Relaxed structures from a DFT study of Nb at the coincidence interface of Mo(001) with TiN(001)

They can include metastable forms and reference structures, such as a clean host or a free molecule. Learned potentials proposed many of the starting structures, and made any amorphous part.

A periodic cell (Mo73N36NbTi36), relaxed in r2SCAN with the first 26 atoms held:
146
Lattice="6.3013 6.3013 0 -6.3013 6.3013 0 -0.3913 -0.3913 23.6406" pbc="T T T"
Ti 0.128 2.231 19.224
N -2.032 6.373 19.151
Ti 2.118 4.221 19.257
N -4.114 4.291 19.339
Ti 0.077 6.375 19.267
Ti -2.03 8.482 19.267
Ti 2.101 8.51 19.252
Ti 0.106 10.506 19.252
Ti -2.035 4.213 19.351
N 0.045 4.298 19.352
N 4.235 4.281 19.358
N 2.178 6.338 19.358
Ti -4.191 6.37 19.351
Ti 4.269 6.372 19.354
N 0.043 8.448 19.354
N -4.107 8.45 19.352
N 0.029 0.049 19.465
N -2.054 2.132 19.465
Mo -3.588 4.816 21.495
Mo -0.289 4.812 21.5
Mo 2.977 5.08 21.509
Mo -3.592 8.115 21.5
Mo -0.277 8.128 21.508
Mo -0.518 1.585 21.584
Mo 3.044 7.966 21.555
Mo -0.438 11.449 21.555
Mo 0.068 2.171 0.988
Mo -3.087 5.318 0.975
Mo 0.055 5.322 0.968
Mo 3.195 5.297 0.977
Mo -3.08 8.459 0.97
Mo 0.049 8.454 0.969
Mo 3.191 8.469 0.992
Mo 0.065 11.596 0.991
Mo -1.519 3.744 2.519
Mo 1.634 3.737 2.51
Mo -4.661 6.884 2.519
Mo -1.517 6.887 2.504
Mo 1.625 6.884 2.522
Mo -1.52 10.029 2.522
Mo 1.631 10.035 2.53
Mo 4.781 6.884 2.566
Mo 0.059 2.162 4.112
Mo -3.093 5.311 4.129
Mo 0.057 5.32 4.121
Mo 3.207 5.309 4.129
Mo -3.086 8.461 4.122
Mo 0.056 8.461 4.129
Mo 3.2 8.462 4.13
Mo 0.058 11.604 4.13
Mo -1.524 3.743 5.656
Mo 1.641 3.744 5.653
Mo -4.664 6.879 5.655
Mo -1.52 6.885 5.69
Mo 1.636 6.885 5.692
Mo 4.774 6.877 5.672
Mo -1.52 10.041 5.694
Mo 1.634 10.038 5.695
Mo 0.058 2.162 7.196
Mo 0.056 8.461 7.242
Mo -3.091 5.312 7.283
Mo 3.209 5.309 7.28
Mo 0.058 5.353 7.275
Mo -3.052 8.462 7.273
Mo 3.168 8.462 7.273
Mo 0.059 11.574 7.275
Mo -1.418 3.642 8.708
Mo 1.539 3.641 8.707
Mo -4.762 6.984 8.707
Mo 4.88 6.983 8.712
Mo -1.598 6.808 8.876
Mo 1.717 6.801 8.872
Mo -1.601 10.12 8.874
Mo 1.72 10.122 8.869
Mo 0.066 8.468 9.99
Nb 0.057 2.158 10.575
Mo 0.062 5.665 10.624
Mo -2.749 8.465 10.615
Mo 2.863 8.461 10.615
Mo 0.059 11.268 10.613
Mo -2.169 4.384 10.995
Mo 2.283 4.388 10.997
Mo -4.02 6.234 10.996
Mo 4.135 6.236 11.002
Ti 0.06 8.463 12.569
N 0.059 6.348 12.823
N -2.056 8.462 12.819
N 2.173 8.46 12.837
N 0.056 10.576 12.838
N 0.055 2.157 12.922
Ti 0.057 0.11 12.989
Ti -1.992 2.16 12.99
Ti 2.106 2.163 12.992
Ti -4.205 4.198 13.007
Ti 0.06 4.207 12.993
N -2.048 4.266 13.021
N 2.164 4.267 13.031
N -4.138 6.357 13.022
Ti -1.981 6.423 12.994
Ti 2.101 6.422 13.007
N 4.255 6.357 13.034
Ti -1.982 10.503 13.005
Ti -2.042 4.257 15.048
Ti -4.147 6.361 15.048
N -2.044 6.36 15.04
Ti 0.061 6.388 15.047
Ti -2.015 8.465 15.047
N 0.06 8.464 15.029
N -2.055 2.16 15.094
Ti 0.058 2.162 15.119
N -4.141 4.263 15.07
N 0.056 4.275 15.082
Ti 2.156 4.258 15.067
N 4.26 4.265 15.07
N -6.243 6.35 15.095
N 2.162 6.363 15.071
Ti 4.263 6.364 15.067
N -4.129 8.46 15.082
Ti 2.132 8.464 15.073
Ti 0.059 10.536 15.073
Ti 0.041 0.058 17.25
Ti -2.046 2.144 17.249
N 0.056 2.16 17.193
N -2.044 4.25 17.208
Ti -4.126 4.279 17.181
Ti 0.038 4.282 17.2
N 2.159 4.262 17.186
Ti 4.261 4.287 17.199
N -4.155 6.361 17.208
Ti -2.049 6.356 17.185
N 0.065 6.365 17.181
Ti 2.183 6.364 17.198
N 4.263 6.367 17.227
Ti -4.124 8.443 17.199
Ti 0.046 8.45 17.201
N -2.04 8.47 17.181
N 2.159 8.463 17.184
N 0.059 10.563 17.184
Mo -1.913 6.493 22.944
Mo 1.242 3.345 22.986
Mo -1.909 3.368 23.024
Mo -5.038 6.496 23.023
Mo 1.222 6.498 22.986
Mo -1.907 9.628 22.986
Mo 1.233 9.636 22.997
Mo 4.383 6.487 23.172

A periodic cell (Mo73N36NbTi36), relaxed in r2SCAN with the first 26 atoms held:
146
Lattice="6.3013 6.3013 0 -6.3013 6.3013 0 -0.3913 -0.3913 23.6406" pbc="T T T"
Ti 0.128 2.231 19.224
N -2.032 6.373 19.151
Ti 2.118 4.221 19.257
N -4.114 4.291 19.339
Ti 0.077 6.375 19.267
Ti -2.03 8.482 19.267
Ti 2.101 8.51 19.252
Ti 0.106 10.506 19.252
Ti -2.035 4.213 19.351
N 0.045 4.298 19.352
N 4.235 4.281 19.358
N 2.178 6.338 19.358
Ti -4.191 6.37 19.351
Ti 4.269 6.372 19.354
N 0.043 8.448 19.354
N -4.107 8.45 19.352
N 0.029 0.049 19.465
N -2.054 2.132 19.465
Mo -3.588 4.816 21.495
Mo -0.289 4.812 21.5
Mo 2.977 5.08 21.509
Mo -3.592 8.115 21.5
Mo -0.277 8.128 21.508
Mo -0.518 1.585 21.584
Mo 3.044 7.966 21.555
Mo -0.438 11.449 21.555
Mo 0.068 2.175 0.986
Mo -3.087 5.322 0.973
Mo 0.055 5.325 0.966
Mo 3.195 5.301 0.975
Mo -3.082 8.463 0.969
Mo 0.049 8.458 0.968
Mo 3.191 8.474 0.99
Mo 0.065 11.601 0.99
Mo -1.52 3.749 2.518
Mo 1.633 3.742 2.511
Mo -4.663 6.89 2.52
Mo -1.518 6.892 2.5
Mo 1.625 6.89 2.517
Mo -1.52 10.035 2.519
Mo 1.631 10.041 2.528
Mo 4.781 6.89 2.568
Mo 0.058 2.17 4.109
Mo -3.094 5.319 4.125
Mo 0.056 5.327 4.116
Mo 3.206 5.316 4.125
Mo -3.087 8.469 4.122
Mo 0.055 8.469 4.126
Mo 3.2 8.47 4.13
Mo 0.057 11.611 4.129
Mo -1.525 3.754 5.656
Mo 1.64 3.755 5.655
Mo -4.664 6.887 5.659
Mo -1.521 6.894 5.675
Mo 1.635 6.893 5.677
Mo 4.773 6.885 5.677
Mo 1.633 10.048 5.69
Mo -1.521 10.051 5.687
Mo 0.058 2.173 7.183
Mo 0.055 8.474 7.233
Mo -3.092 5.321 7.277
Mo 3.209 5.317 7.275
Mo 0.058 5.36 7.267
Mo -3.056 8.473 7.274
Mo 3.172 8.472 7.274
Mo 0.058 11.59 7.277
Mo -1.402 3.627 8.731
Mo 1.521 3.628 8.731
Mo -4.788 7.021 8.734
Mo 4.906 7.021 8.74
Mo -1.612 6.826 8.832
Mo 1.731 6.822 8.827
Mo -1.611 10.141 8.86
Mo 1.73 10.144 8.856
Mo 0.065 8.513 9.986
Mo 0.057 2.179 10.54
Nb 0.062 5.703 10.632
Mo -2.698 8.453 10.65
Mo 0.059 11.268 10.61
Mo 2.808 8.449 10.654
Mo -2.202 4.351 11.002
Mo 2.319 4.356 11.005
Mo -4.008 6.233 10.992
Mo 4.122 6.237 10.999
Ti 0.061 8.456 12.565
N 0.059 6.346 12.843
N -2.051 8.455 12.835
N 0.056 10.574 12.844
N 0.055 2.151 12.893
N 2.169 8.453 12.852
Ti 0.057 0.111 12.978
Ti -1.987 2.153 12.988
Ti 2.101 2.155 12.991
Ti -4.209 4.2 13.011
Ti 0.06 4.191 12.995
N -2.048 4.254 13.027
N 2.165 4.254 13.036
N -4.141 6.354 13.019
Ti -1.988 6.407 13.004
Ti 2.108 6.406 13.018
N 4.258 6.354 13.032
Ti -1.977 10.505 13.01
N -2.046 6.356 15.044
Ti 0.061 6.384 15.044
Ti -2.013 8.462 15.046
N 0.06 8.46 15.035
N -2.054 2.155 15.094
Ti 0.059 2.157 15.126
Ti -2.04 4.249 15.052
N -4.141 4.26 15.072
N 0.057 4.268 15.083
Ti 2.155 4.25 15.07
N 4.26 4.262 15.073
N -6.243 6.347 15.091
Ti -4.151 6.358 15.05
N 2.164 6.358 15.074
Ti 4.266 6.362 15.07
N -4.129 8.455 15.081
Ti 2.13 8.461 15.072
Ti 0.059 10.534 15.077
Ti 0.041 0.055 17.248
Ti -2.047 2.141 17.247
N 0.057 2.158 17.193
N -2.044 4.248 17.209
Ti -4.126 4.276 17.181
Ti 0.039 4.28 17.2
N 2.16 4.26 17.187
Ti 4.261 4.285 17.199
N -4.155 6.358 17.209
Ti -2.048 6.354 17.186
N 0.066 6.363 17.184
Ti 2.183 6.362 17.199
N 4.262 6.364 17.228
Ti -4.123 8.44 17.198
Ti 0.046 8.447 17.204
N -2.039 8.468 17.181
N 2.159 8.461 17.184
N 0.059 10.561 17.186
Mo -1.913 6.495 22.942
Mo 1.241 3.347 22.986
Mo -1.909 3.37 23.023
Mo -5.038 6.498 23.023
Mo 1.222 6.5 22.984
Mo -1.907 9.63 22.985
Mo 1.232 9.639 22.996
Mo 4.383 6.489 23.173

A periodic cell (Mo73N36NbTi36), relaxed in r2SCAN with the first 26 atoms held:
146
Lattice="6.3013 6.3013 0 -6.3013 6.3013 0 -0.3913 -0.3913 23.6406" pbc="T T T"
Ti 0.128 2.231 19.224
N -2.032 6.373 19.151
Ti 2.118 4.221 19.257
N -4.114 4.291 19.339
Ti 0.077 6.375 19.267
Ti -2.03 8.482 19.267
Ti 2.101 8.51 19.252
Ti 0.106 10.506 19.252
Ti -2.035 4.213 19.351
N 0.045 4.298 19.352
N 4.235 4.281 19.358
N 2.178 6.338 19.358
Ti -4.191 6.37 19.351
Ti 4.269 6.372 19.354
N 0.043 8.448 19.354
N -4.107 8.45 19.352
N 0.029 0.049 19.465
N -2.054 2.132 19.465
Mo -3.588 4.816 21.495
Mo -0.289 4.812 21.5
Mo 2.977 5.08 21.509
Mo -3.592 8.115 21.5
Mo -0.277 8.128 21.508
Mo -0.518 1.585 21.584
Mo 3.044 7.966 21.555
Mo -0.438 11.449 21.555
Mo 0.063 2.172 0.986
Mo -3.092 5.319 0.973
Mo 0.05 5.322 0.967
Mo 3.19 5.297 0.975
Mo -3.086 8.459 0.97
Mo 0.043 8.453 0.968
Mo 3.186 8.469 0.989
Mo 0.06 11.597 0.99
Mo -1.527 3.744 2.518
Mo 1.627 3.737 2.512
Mo -4.669 6.885 2.52
Mo -1.526 6.887 2.502
Mo 1.617 6.884 2.517
Mo -1.528 10.029 2.519
Mo 1.624 10.035 2.526
Mo 4.774 6.884 2.566
Mo 0.049 2.163 4.109
Mo -3.103 5.311 4.125
Mo 0.047 5.319 4.12
Mo 3.196 5.309 4.125
Mo -3.096 8.462 4.122
Mo 0.046 8.461 4.126
Mo 3.19 8.463 4.125
Mo 0.048 11.604 4.129
Mo -1.538 3.743 5.656
Mo 1.63 3.745 5.659
Mo -4.674 6.878 5.659
Mo -1.533 6.884 5.684
Mo 1.624 6.884 5.676
Mo 4.76 6.877 5.672
Mo -1.533 10.041 5.687
Mo 1.622 10.038 5.68
Mo 0.044 2.162 7.183
Mo 0.038 8.46 7.233
Mo -3.102 5.312 7.277
Mo 0.046 5.349 7.275
Mo 3.197 5.308 7.274
Mo -3.072 8.462 7.275
Mo 3.158 8.462 7.266
Mo 0.046 11.577 7.276
Mo -1.408 3.624 8.732
Mo 1.499 3.615 8.736
Mo -4.801 7.009 8.734
Mo 4.892 7 8.736
Mo 1.695 6.788 8.827
Mo 1.698 10.135 8.826
Mo -1.624 6.795 8.861
Mo -1.626 10.131 8.86
Mo 0.014 8.467 9.985
Mo 0.032 2.156 10.541
Mo -2.753 8.465 10.607
Nb 2.818 8.461 10.627
Mo 0.071 11.215 10.649
Mo 0.074 5.723 10.663
Mo -2.136 4.419 11.003
Mo 2.282 4.404 10.993
Mo -4.021 6.221 10.992
Mo 4.166 6.203 11.011
Ti 0.068 8.464 12.565
N 0.066 6.354 12.84
N -2.054 8.463 12.825
N 0.061 2.157 12.893
N 2.176 8.461 12.856
N 0.064 10.572 12.853
Ti 0.064 0.116 12.987
Ti -1.976 2.16 12.993
Ti 2.105 2.163 12.982
Ti -4.189 4.207 13.017
Ti 0.067 4.203 12.991
N -2.035 4.267 13.027
N 2.168 4.264 13.028
N -4.135 6.36 13.019
Ti -1.983 6.429 12.999
Ti 2.117 6.415 13.018
N 4.267 6.357 13.04
Ti -1.983 10.499 13.01
N -2.041 6.361 15.043
Ti 0.064 6.39 15.046
N 0.063 8.464 15.034
N -2.048 2.161 15.095
Ti 0.063 2.162 15.126
N -4.136 4.265 15.073
Ti -2.033 4.257 15.052
N 0.061 4.275 15.081
Ti 2.158 4.255 15.069
N 4.263 4.265 15.073
N -6.238 6.351 15.094
Ti -4.145 6.365 15.05
N 2.166 6.361 15.074
Ti 4.271 6.365 15.072
N -4.127 8.46 15.077
Ti -2.013 8.466 15.052
Ti 2.136 8.465 15.069
Ti 0.061 10.535 15.072
Ti 0.043 0.057 17.248
Ti -2.044 2.144 17.249
N 0.059 2.16 17.193
Ti -4.124 4.278 17.182
N -2.042 4.25 17.209
Ti 0.041 4.283 17.198
N 2.161 4.263 17.187
Ti 4.263 4.287 17.2
N -4.153 6.361 17.209
Ti -2.047 6.357 17.186
N 0.068 6.366 17.182
Ti 2.185 6.364 17.2
N 4.264 6.366 17.229
Ti -4.122 8.443 17.198
N -2.038 8.471 17.183
Ti 0.049 8.45 17.204
N 2.161 8.464 17.186
N 0.062 10.563 17.184
Mo -1.916 6.493 22.943
Mo 1.239 3.344 22.986
Mo -1.912 3.368 23.023
Mo -5.041 6.497 23.023
Mo 1.219 6.498 22.983
Mo -1.91 9.629 22.985
Mo 1.229 9.637 22.995
Mo 4.381 6.488 23.172

A periodic cell (Mo73N36NbTi36), relaxed in r2SCAN with the first 26 atoms held:
146
Lattice="6.3013 6.3013 0 -6.3013 6.3013 0 -0.3913 -0.3913 23.6406" pbc="T T T"
Ti 0.128 2.231 19.224
N -2.032 6.373 19.151
Ti 2.118 4.221 19.257
N -4.114 4.291 19.339
Ti 0.077 6.375 19.267
Ti -2.03 8.482 19.267
Ti 2.101 8.51 19.252
Ti 0.106 10.506 19.252
Ti -2.035 4.213 19.351
N 0.045 4.298 19.352
N 4.235 4.281 19.358
N 2.178 6.338 19.358
Ti -4.191 6.37 19.351
Ti 4.269 6.372 19.354
N 0.043 8.448 19.354
N -4.107 8.45 19.352
N 0.029 0.049 19.465
N -2.054 2.132 19.465
Mo -3.588 4.816 21.495
Mo -0.289 4.812 21.5
Mo 2.977 5.08 21.509
Mo -3.592 8.115 21.5
Mo -0.277 8.128 21.508
Mo -0.518 1.585 21.584
Mo 3.044 7.966 21.555
Mo -0.438 11.449 21.555
Mo 0.069 2.172 0.987
Mo -3.087 5.319 0.973
Mo 0.056 5.322 0.969
Mo 3.195 5.298 0.976
Mo -3.081 8.459 0.971
Mo 0.049 8.454 0.968
Mo 3.192 8.47 0.991
Mo 0.065 11.597 0.99
Mo -1.519 3.745 2.521
Mo 1.635 3.738 2.514
Mo -4.661 6.885 2.521
Mo -1.517 6.887 2.506
Mo 1.625 6.885 2.523
Mo -1.519 10.03 2.522
Mo 1.632 10.036 2.529
Mo 4.782 6.885 2.571
Mo 0.059 2.163 4.112
Mo -3.094 5.311 4.12
Mo 0.057 5.321 4.123
Mo 3.206 5.31 4.129
Mo -3.085 8.462 4.124
Mo 0.056 8.461 4.127
Mo 3.198 8.463 4.127
Mo 0.058 11.603 4.126
Mo -1.522 3.744 5.661
Mo 1.644 3.748 5.663
Mo -4.663 6.882 5.66
Mo -1.519 6.886 5.689
Mo 1.637 6.883 5.691
Mo 4.772 6.876 5.683
Mo -1.522 10.042 5.692
Mo 1.633 10.038 5.694
Mo 0.061 2.165 7.181
Mo 0.048 8.453 7.237
Mo -3.082 5.322 7.255
Mo 0.061 5.349 7.28
Mo 3.208 5.308 7.281
Mo -3.056 8.465 7.279
Mo 3.183 8.454 7.264
Mo 0.051 11.589 7.266
Mo -1.383 3.612 8.739
Mo 1.512 3.616 8.735
Mo -4.792 7.02 8.737
Mo 4.906 7.01 8.74
Mo -1.617 6.789 8.871
Mo 1.725 6.798 8.867
Mo -1.606 10.129 8.87
Nb 1.742 10.145 8.9
Mo 0.045 8.447 9.994
Mo 0.058 2.156 10.552
Mo 0.064 5.685 10.636
Mo 2.867 8.435 10.646
Mo -2.73 8.467 10.627
Mo 0.033 11.273 10.644
Mo -2.157 4.388 11.001
Mo 2.283 4.39 11
Mo -4.017 6.246 11.001
Mo 4.128 6.23 11.009
Ti 0.065 8.468 12.562
N 0.059 6.351 12.83
N -2.053 8.463 12.826
N 2.173 8.459 12.844
N 0.056 10.576 12.844
N 0.055 2.158 12.899
Ti 0.057 0.117 12.987
Ti -1.986 2.16 12.988
Ti 2.101 2.164 12.989
Ti -4.201 4.202 13.001
Ti 0.061 4.202 12.989
N -2.043 4.264 13.023
N 2.162 4.264 13.03
N -4.141 6.361 13.023
Ti -1.982 6.422 12.998
Ti 2.101 6.417 13.013
N 4.256 6.358 13.038
Ti -1.986 10.504 13.011
Ti -2.04 4.255 15.05
Ti -4.149 6.363 15.05
N -2.045 6.36 15.042
Ti 0.06 6.388 15.048
Ti -2.015 8.465 15.048
N 0.06 8.463 15.031
N -2.054 2.16 15.093
Ti 0.059 2.162 15.127
N -4.14 4.264 15.067
N 0.056 4.274 15.08
Ti 2.154 4.256 15.069
N 4.259 4.265 15.073
N -6.243 6.351 15.093
N 2.162 6.362 15.073
Ti 4.265 6.366 15.073
N -4.13 8.46 15.079
Ti 2.131 8.465 15.072
Ti 0.059 10.536 15.071
Ti 0.041 0.056 17.247
Ti -2.047 2.144 17.246
N 0.056 2.16 17.193
Ti -4.126 4.279 17.181
N -2.045 4.25 17.209
Ti 0.038 4.283 17.198
N 2.159 4.262 17.187
Ti 4.261 4.287 17.199
N -4.155 6.36 17.209
Ti -2.049 6.356 17.185
N 0.065 6.365 17.182
Ti 2.183 6.364 17.198
N 4.262 6.366 17.229
Ti -4.123 8.442 17.198
Ti 0.046 8.45 17.203
N -2.04 8.471 17.181
N 2.159 8.464 17.184
N 0.059 10.563 17.184
Mo -1.912 6.494 22.945
Mo 1.242 3.345 22.988
Mo -1.909 3.368 23.025
Mo -5.038 6.497 23.024
Mo 1.222 6.498 22.987
Mo -1.907 9.629 22.987
Mo 1.232 9.637 22.999
Mo 4.384 6.488 23.175

A periodic cell (Mo73N36NbTi36), relaxed in r2SCAN with the first 26 atoms held:
146
Lattice="6.3013 6.3013 0 -6.3013 6.3013 0 -0.3913 -0.3913 23.6406" pbc="T T T"
Ti 0.128 2.231 19.224
N -2.032 6.373 19.151
Ti 2.118 4.221 19.257
N -4.114 4.291 19.339
Ti 0.077 6.375 19.267
Ti -2.03 8.482 19.267
Ti 2.101 8.51 19.252
Ti 0.106 10.506 19.252
Ti -2.035 4.213 19.351
N 0.045 4.298 19.352
N 4.235 4.281 19.358
N 2.178 6.338 19.358
Ti -4.191 6.37 19.351
Ti 4.269 6.372 19.354
N 0.043 8.448 19.354
N -4.107 8.45 19.352
N 0.029 0.049 19.465
N -2.054 2.132 19.465
Mo -3.588 4.816 21.495
Mo -0.289 4.812 21.5
Mo 2.977 5.08 21.509
Mo -3.592 8.115 21.5
Mo -0.277 8.128 21.508
Mo -0.518 1.585 21.584
Mo 3.044 7.966 21.555
Mo -0.438 11.449 21.555
Mo 0.068 2.171 0.988
Mo -3.087 5.318 0.973
Mo 0.055 5.321 0.968
Mo 3.194 5.297 0.977
Mo -3.082 8.459 0.97
Mo 0.048 8.453 0.968
Mo 3.191 8.469 0.992
Mo 0.065 11.596 0.992
Mo -1.521 3.744 2.522
Mo 1.633 3.736 2.516
Mo -4.662 6.883 2.521
Mo -1.519 6.885 2.504
Mo 1.624 6.883 2.523
Mo -1.521 10.028 2.523
Mo 1.63 10.034 2.532
Mo 4.78 6.883 2.57
Mo 0.058 2.162 4.112
Mo -3.094 5.311 4.12
Mo 0.055 5.32 4.117
Mo 3.205 5.308 4.13
Mo -3.086 8.46 4.119
Mo 0.055 8.46 4.127
Mo 3.197 8.461 4.133
Mo 0.056 11.601 4.132
Mo -1.526 3.74 5.661
Mo 1.641 3.745 5.666
Mo -4.667 6.878 5.66
Mo -1.521 6.885 5.688
Mo 1.636 6.882 5.692
Mo 4.769 6.873 5.681
Mo -1.523 10.041 5.692
Mo 1.631 10.036 5.695
Mo 0.055 2.158 7.181
Mo 0.062 8.467 7.237
Mo -3.101 5.303 7.255
Mo 0.065 5.337 7.266
Mo 3.208 5.309 7.282
Mo -3.068 8.469 7.265
Mo 3.171 8.459 7.279
Mo 0.055 11.576 7.28
Mo -1.389 3.605 8.738
Mo 1.51 3.613 8.738
Mo -4.799 7.014 8.737
Mo 4.906 7.009 8.739
Nb -1.622 6.784 8.905
Mo 1.72 6.792 8.869
Mo -1.61 10.123 8.87
Mo 1.739 10.141 8.866
Mo 0.089 8.49 9.991
Mo 0.055 2.154 10.552
Mo -2.752 8.491 10.646
Mo 2.845 8.459 10.628
Mo 0.057 11.249 10.628
Mo 0.088 5.66 10.653
Mo -2.172 4.374 11.001
Mo 2.291 4.397 11.003
Mo -4.03 6.231 11.002
Mo 4.135 6.237 11.006
Ti 0.056 8.459 12.56
N 0.06 6.349 12.829
N -2.055 8.463 12.826
N 2.171 8.46 12.843
N 0.056 10.574 12.844
N 0.056 2.158 12.899
Ti 0.057 0.116 12.985
Ti -1.986 2.16 12.986
Ti 2.1 2.164 12.991
Ti -4.204 4.199 13.009
Ti 0.061 4.202 12.99
N -2.044 4.262 13.023
N 2.164 4.266 13.033
N -4.142 6.36 13.024
Ti -1.985 6.419 12.989
Ti 2.107 6.423 13.013
N 4.258 6.361 13.034
Ti -1.981 10.51 13.011
Ti -2.039 4.255 15.05
Ti -4.148 6.364 15.05
N -2.044 6.36 15.038
Ti 0.061 6.389 15.046
Ti -2.014 8.465 15.045
N 0.06 8.464 15.032
N -2.053 2.161 15.092
Ti 0.059 2.162 15.127
N -4.14 4.264 15.071
N 0.057 4.274 15.08
Ti 2.154 4.257 15.071
N 4.26 4.266 15.073
N -6.243 6.351 15.093
N 2.163 6.363 15.073
Ti 4.265 6.367 15.07
N -4.13 8.46 15.079
Ti 2.132 8.465 15.074
Ti 0.06 10.536 15.073
Ti 0.041 0.057 17.247
Ti -2.047 2.144 17.247
N 0.057 2.161 17.193
Ti -4.126 4.279 17.18
N -2.044 4.25 17.209
Ti 0.038 4.284 17.198
N 2.159 4.262 17.188
Ti 4.261 4.287 17.198
N -4.155 6.361 17.209
Ti -2.049 6.356 17.185
N 0.065 6.365 17.181
Ti 2.183 6.364 17.198
N 4.262 6.366 17.229
Ti -4.122 8.442 17.197
N -2.039 8.471 17.181
Ti 0.046 8.45 17.203
N 2.159 8.464 17.185
N 0.059 10.563 17.185
Mo -1.913 6.493 22.946
Mo 1.241 3.344 22.989
Mo -1.91 3.368 23.026
Mo -5.038 6.496 23.024
Mo 1.222 6.497 22.987
Mo -1.907 9.628 22.987
Mo 1.232 9.636 22.998
Mo 4.383 6.487 23.175

A periodic cell (Mo73N36NbTi36), relaxed in r2SCAN with the first 26 atoms held:
146
Lattice="6.3013 6.3013 0 -6.3013 6.3013 0 -0.3913 -0.3913 23.6406" pbc="T T T"
Ti 0.128 2.231 19.224
N -2.032 6.373 19.151
Ti 2.118 4.221 19.257
N -4.114 4.291 19.339
Ti 0.077 6.375 19.267
Ti -2.03 8.482 19.267
Ti 2.101 8.51 19.252
Ti 0.106 10.506 19.252
Ti -2.035 4.213 19.351
N 0.045 4.298 19.352
N 4.235 4.281 19.358
N 2.178 6.338 19.358
Ti -4.191 6.37 19.351
Ti 4.269 6.372 19.354
N 0.043 8.448 19.354
N -4.107 8.45 19.352
N 0.029 0.049 19.465
N -2.054 2.132 19.465
Mo -3.588 4.816 21.495
Mo -0.289 4.812 21.5
Mo 2.977 5.08 21.509
Mo -3.592 8.115 21.5
Mo -0.277 8.128 21.508
Mo -0.518 1.585 21.584
Mo 3.044 7.966 21.555
Mo -0.438 11.449 21.555
Mo 0.069 2.171 0.987
Mo -3.087 5.318 0.975
Mo 0.055 5.321 0.967
Mo 3.195 5.297 0.974
Mo -3.081 8.459 0.971
Mo 0.049 8.453 0.968
Mo 3.192 8.469 0.99
Mo 0.065 11.596 0.991
Mo -1.52 3.744 2.524
Mo 1.634 3.736 2.513
Mo -4.661 6.883 2.522
Mo -1.517 6.886 2.506
Mo 1.626 6.883 2.521
Mo -1.519 10.029 2.523
Mo 1.631 10.034 2.531
Mo 4.782 6.884 2.569
Mo 0.059 2.162 4.112
Mo -3.093 5.311 4.129
Mo 0.057 5.321 4.117
Mo 3.206 5.309 4.12
Mo -3.085 8.46 4.124
Mo 0.056 8.46 4.127
Mo 3.198 8.462 4.126
Mo 0.058 11.602 4.132
Mo -1.526 3.744 5.667
Mo 1.641 3.742 5.659
Mo -4.66 6.876 5.663
Mo -1.522 6.884 5.689
Mo 1.635 6.884 5.69
Mo 4.777 6.876 5.676
Mo -1.519 10.039 5.692
Mo 1.635 10.04 5.694
Mo 0.061 2.159 7.181
Mo 0.048 8.467 7.237
Mo -3.092 5.313 7.284
Mo 0.05 5.337 7.266
Mo 3.218 5.299 7.251
Mo -3.056 8.46 7.279
Mo 3.184 8.469 7.264
Mo 0.061 11.577 7.28
Mo -1.393 3.615 8.737
Mo 1.509 3.604 8.738
Mo -4.789 7.009 8.733
Mo 4.916 7.013 8.742
Mo -1.603 6.798 8.872
Nb 1.74 6.779 8.902
Mo -1.621 10.139 8.871
Mo 1.728 10.126 8.866
Mo 0.045 8.488 9.992
Mo 0.057 2.155 10.553
Mo -2.733 8.463 10.625
Mo 2.867 8.487 10.646
Mo 0.06 11.25 10.627
Mo 0.036 5.658 10.651
Mo -2.175 4.39 11.001
Mo 2.287 4.378 11.003
Mo -4.02 6.234 10.998
Mo 4.146 6.233 11.009
Ti 0.065 8.458 12.56
N 0.058 6.349 12.829
N -2.053 8.462 12.825
N 2.173 8.461 12.843
N 0.057 10.574 12.843
N 0.056 2.157 12.899
Ti 0.058 0.115 12.985
Ti -1.986 2.16 12.988
Ti 2.101 2.162 12.989
Ti -4.205 4.204 13.012
Ti 0.06 4.201 12.99
N -2.046 4.265 13.025
N 2.162 4.263 13.032
N -4.141 6.359 13.021
Ti -1.986 6.423 12.999
Ti 2.104 6.419 13.001
N 4.259 6.36 13.036
Ti -1.982 10.504 13.008
N -2.045 6.36 15.043
Ti 0.061 6.389 15.045
Ti -2.014 8.466 15.048
N 0.06 8.464 15.03
N -2.054 2.161 15.093
Ti 0.059 2.162 15.127
N -4.141 4.265 15.072
Ti -2.04 4.255 15.053
N 0.056 4.274 15.08
Ti 2.154 4.257 15.068
N 4.259 4.265 15.072
N -6.243 6.351 15.093
Ti -4.149 6.363 15.051
N 2.162 6.363 15.068
Ti 4.264 6.366 15.069
N -4.13 8.46 15.079
Ti 2.131 8.464 15.071
Ti 0.058 10.536 15.073
Ti 0.041 0.057 17.247
Ti -2.047 2.143 17.246
N 0.056 2.16 17.193
N -2.045 4.25 17.209
Ti -4.126 4.278 17.18
Ti 0.039 4.283 17.198
N 2.159 4.263 17.187
Ti 4.26 4.287 17.198
N -4.155 6.361 17.209
Ti -2.049 6.356 17.185
N 0.066 6.365 17.181
Ti 2.183 6.364 17.198
N 4.262 6.366 17.228
Ti -4.123 8.443 17.198
Ti 0.046 8.45 17.202
N -2.04 8.471 17.182
N 2.159 8.463 17.184
N 0.059 10.563 17.185
Mo -1.913 6.493 22.945
Mo 1.241 3.344 22.988
Mo -1.909 3.367 23.026
Mo -5.038 6.496 23.024
Mo 1.222 6.498 22.987
Mo -1.907 9.628 22.987
Mo 1.233 9.637 22.997
Mo 4.384 6.487 23.174
